Relaxed structures: Ibam Ba2ZnAs2(110) on P42/mnm MgF2(110)

2 cells of Ba2ZnAs2(110) on 5 of MgF2(110), with [001] along [1-10]; the film is strained by +0.2% and −0.9% in the plane and +0.3% along its normal. The learned potential PET-MAD placed the film on the substrate, for up to three pairs of terminations. DFT then relaxed up to 6 Å on each side of the interface, with the rest of the substrate held and the rest of the film rigid, and the same atoms of each slab alone.

The strained slab of Ibam Ba2ZnAs2(110) alone (32 As, 32 Ba and 16 Zn atoms), relaxed in r2SCAN+rVV10:
80
Lattice="0 6.4861 0 -15.1333 0 0 0 0 38.4" pbc="T T F"
Ba -13.382 1.934 7.464
Ba -5.816 5.177 7.464
As -5.829 1.934 8.128
As -13.396 5.178 8.128
Ba -9.005 1.933 9.017
Ba -1.439 5.176 9.015
As -0.73 1.934 9.443
As -8.296 5.177 9.444
Zn -13.994 0.272 10.05
Zn -6.428 0.353 10.049
Zn -13.995 3.596 10.048
Zn -6.427 3.515 10.05
As -12.056 1.934 10.522
As -4.489 5.176 10.521
Ba -3.756 1.931 10.87
Ba -11.323 5.174 10.87
As -7.106 1.934 11.924
As -14.673 5.177 11.923
Ba -14.74 1.938 12.712
Ba -7.174 5.181 12.712
Ba -10.155 1.92 13.403
Ba -2.588 5.163 13.403
As -2.664 1.935 14.227
As -10.231 5.178 14.227
Ba -5.947 1.935 15.112
Ba -13.513 5.178 15.112
As -12.782 1.905 15.547
As -5.216 5.148 15.547
Zn -10.867 0.3 16.138
Zn -3.315 0.311 16.123
Zn -3.3 3.543 16.138
Zn -10.882 3.554 16.123
As -8.966 1.949 16.71
As -1.399 5.192 16.71
Ba -0.671 1.919 17.15
Ba -8.238 5.162 17.15
As -3.956 1.92 18.031
As -11.523 5.163 18.031
Ba -11.596 1.938 18.856
Ba -4.03 5.181 18.856
Ba -7.011 1.92 19.547
Ba -14.578 5.163 19.547
As -14.654 1.935 20.372
As -7.087 5.178 20.372
Ba -2.803 1.935 21.256
Ba -10.369 5.178 21.256
As -9.638 1.905 21.692
As -2.072 5.148 21.692
Zn -7.723 0.3 22.282
Zn -0.171 0.311 22.267
Zn -0.156 3.543 22.282
Zn -7.738 3.554 22.267
As -5.822 1.949 22.854
As -13.389 5.192 22.854
Ba -12.66 1.919 23.295
Ba -5.093 5.162 23.295
As -0.812 1.92 24.176
As -8.379 5.163 24.176
Ba -8.452 1.938 25.001
Ba -0.886 5.181 25.001
Ba -3.867 1.92 25.692
Ba -11.434 5.163 25.692
As -11.493 1.924 26.485
As -3.926 5.167 26.485
Ba -14.878 1.926 27.499
Ba -7.311 5.169 27.499
As -6.538 1.921 27.88
As -14.104 5.164 27.88
Zn -4.621 0.25 28.344
Zn -12.189 0.357 28.344
Zn -12.188 3.493 28.344
Zn -4.622 3.6 28.344
As -2.751 1.924 28.96
As -10.318 5.167 28.96
Ba -9.598 1.923 29.406
Ba -2.031 5.166 29.406
As -12.774 1.926 30.274
As -5.207 5.169 30.274
Ba -5.208 1.927 30.947
Ba -12.775 5.17 30.947
